Relaxed structures from a DFT study of the reaction H(g) + Cl* → HCl(g) (abstraction by a radical) at a surface Ge atom on Cl-covered Ge(110)

They can include metastable forms and reference structures, such as a clean host or a free molecule. Learned potentials proposed many of the starting structures, and made any amorphous part.

A slab (Cl11Ge60H12, net moment 1 μB), relaxed in r2SCAN+rVV10 with the first 24 atoms held:
83
Lattice="12.0007 0 0 0 11.3144 0 0 0 27.5" pbc="T T F"
H 0 0.889 6
H 4 0.889 6
H 8.001 0.889 6
H 2 3.354 6
H 6 3.354 6
H 10.001 3.354 6
H 0 6.546 6
H 4 6.546 6
H 8.001 6.546 6
H 2 9.011 6
H 6 9.011 6
H 10.001 9.011 6
Ge 0 0 7.257
Ge 4 0 7.257
Ge 8.001 0 7.257
Ge 2 4.243 7.257
Ge 6 4.243 7.257
Ge 10.001 4.243 7.257
Ge 0 5.657 7.257
Ge 4 5.657 7.257
Ge 8.001 5.657 7.257
Ge 2 9.9 7.257
Ge 6 9.9 7.257
Ge 10.001 9.9 7.257
Ge 1.994 2.818 9.226
Ge 6.006 2.819 9.227
Ge 10 2.82 9.217
Ge 4 7.075 9.226
Ge 1.997 8.478 9.215
Ge 6.004 8.478 9.215
Ge 10.001 8.49 9.238
Ge 4 1.416 9.251
Ge 8.004 1.41 9.25
Ge 11.997 1.41 9.251
Ge 8.005 7.065 9.259
Ge 11.996 7.065 9.258
Ge 1.996 4.233 11.21
Ge 6.004 4.233 11.211
Ge 10.001 4.217 11.203
Ge 4 5.626 11.189
Ge 1.996 9.913 11.176
Ge 6.004 9.912 11.177
Ge 10 9.92 11.222
Ge 0.009 0.013 11.272
Ge 4 0.005 11.262
Ge 7.991 0.014 11.27
Ge 8.009 5.641 11.268
Ge 11.992 5.641 11.266
Ge 2.009 8.434 13.089
Ge 5.992 8.433 13.09
Ge 10.001 2.764 13.159
Ge 2.026 2.856 13.221
Ge 5.976 2.856 13.222
Ge 4 7.043 13.168
Ge 10 8.475 13.18
Ge 0.039 1.425 13.304
Ge 4.001 1.433 13.285
Ge 7.963 1.426 13.301
Ge 8.009 7.075 13.273
Ge 11.993 7.077 13.27
Ge 2.032 9.826 15.049
Ge 5.97 9.826 15.048
Ge 10.001 4.222 15.068
Ge 2.083 4.366 15.146
Ge 5.915 4.366 15.147
Ge 10 9.92 15.124
Ge 8.004 5.568 15.232
Ge 11.995 5.571 15.228
Ge 0.044 11.197 15.243
Ge 4.001 11.206 15.208
Ge 7.958 11.2 15.239
Ge 3.999 5.852 15.28
Cl 2.159 8.49 16.746
Cl 5.851 8.491 16.746
Cl 10.008 2.966 16.81
Cl 2.095 3.162 16.925
Cl 5.897 3.169 16.931
Cl 9.993 8.784 16.94
Cl 0.141 0.488 17.304
Cl 4.001 0.464 17.28
Cl 7.859 0.502 17.296
Cl 8.086 6.15 17.305
Cl 11.916 6.16 17.3
